Relaxed crystal structures

BeBO2F (Pna21), relaxed in r2SCAN:
{"group": "Pna2_1", "cell": {"a": 4.806, "b": 8.064, "c": 4.354}, "sites": [["B", "4a", 0.1752, 0.1868, 0.4335], ["Be", "4a", 0.122, 0.8201, 0.449], ["F", "4a", 0.2363, 0.0083, 0.5124], ["O", "4a", 0.404, 0.2797, 0.5835], ["O", "4a", 0.3343, 0.7015, 0.6135]]}

B3O4F (Ama2), relaxed in r2SCAN:
{"group": "Ama2", "cell": {"a": 6.983, "b": 8.188, "c": 4.186}, "sites": [["B", "8c", 0.4456, 0.1592, 0], ["B", "4b", 0.25, 0.1476, 0.5002], ["O", "4a", 0, 0, 0.0369], ["O", "4b", 0.25, 0.1881, 0.1614], ["O", "8c", 0.4232, 0.2181, 0.6595], ["F", "4b", 0.25, 0.9845, 0.5515]]}

B2O3 (Pbcn), no spin, relaxed in r2SCAN:
{"group": "Pbcn", "cell": {"a": 7.838, "b": 4.615, "c": 4.135}, "sites": [["B", "8d", 0.165, 0.1583, 0.1963], ["O", "4c", 0, 0.2459, 0.25], ["O", "8d", 0.2902, 0.3705, 0.3449]]}

B3O4F (Pna21), relaxed in r2SCAN:
{"group": "Pna2_1", "cell": {"a": 8.815, "b": 6.816, "c": 4.174}, "sites": [["B", "4a", 0.1588, 0.0797, 0.001], ["B", "4a", 0.1815, 0.6779, -0.0006], ["B", "4a", 0.1348, 0.8719, 0.5], ["O", "4a", 0.0167, 0.151, 0.0657], ["O", "4a", 0.1838, 0.877, 0.1598], ["O", "4a", 0.1961, 0.0589, 0.654], ["O", "4a", 0.2209, 0.7052, 0.6559], ["F", "4a", 0.0457, 0.5929, 0.0424]]}

B4O5F2 (Pna21), relaxed in r2SCAN:
{"group": "Pna2_1", "cell": {"a": 8.978, "b": 9.918, "c": 4.197}, "sites": [["B", "4a", 0.6216, 0.2099, 0], ["B", "4a", 0.7564, 0.1527, 0.5009], ["B", "4a", 0.902, 0.1194, 0.0035], ["B", "4a", 0.0589, 0.1426, 0.5051], ["O", "4a", 0.6544, 0.2508, 0.6627], ["O", "4a", 0.7711, 0.194, 0.1638], ["O", "4a", 0.906, 0.1649, 0.6649], ["O", "4a", 0.0409, 0.1768, 0.1599], ["O", "4a", 0.1126, 0.0158, 0.5621], ["F", "4a", 0.5406, 0.0973, 0.0177], ["F", "4a", 0.7058, 0.0264, 0.5402]]}

B4O5F2 (Cmc21), relaxed in r2SCAN:
{"group": "Cmc2_1", "cell": {"a": 19.81, "b": 4.621, "c": 4.134}, "sites": [["B", "8b", 0.0651, 0.159, 0.4347], ["B", "8b", 0.1314, 0.6574, 0.4335], ["O", "4a", 0, 0.2454, 0.502], ["O", "8b", 0.0825, 0.8702, 0.5846], ["O", "8b", 0.1146, 0.3698, 0.5838], ["F", "8b", 0.1951, 0.7334, 0.4902]]}

B4O5F2 (Pnma), relaxed in r2SCAN:
{"group": "Pnma", "cell": {"a": 4.134, "b": 19.808, "c": 4.621}, "sites": [["B", "8d", 0.6993, 0.1849, 0.909], ["B", "8d", 0.6981, 0.1186, 0.4074], ["O", "4c", 0.7666, 0.25, 0.9954], ["O", "8d", 0.8491, 0.1675, 0.6202], ["O", "8d", 0.8484, 0.1354, 0.1198], ["F", "8d", 0.7548, 0.0549, 0.4834]]}

B3O4F (Pca21), relaxed in r2SCAN:
{"group": "Pca2_1", "cell": {"a": 4.619, "b": 13.81, "c": 4.133}, "sites": [["B", "4a", 0.0909, 0.048, 0], ["B", "4a", 0.091, 0.2347, 0], ["B", "4a", 0.9074, 0.3298, 0.5012], ["O", "4a", 0.1197, 0.0231, 0.3505], ["O", "4a", 0.0047, 0.1413, 0.9326], ["O", "4a", 0.1202, 0.2597, 0.3501], ["O", "4a", 0.8803, 0.3058, 0.8509], ["F", "4a", 0.9835, 0.4212, 0.4444]]}
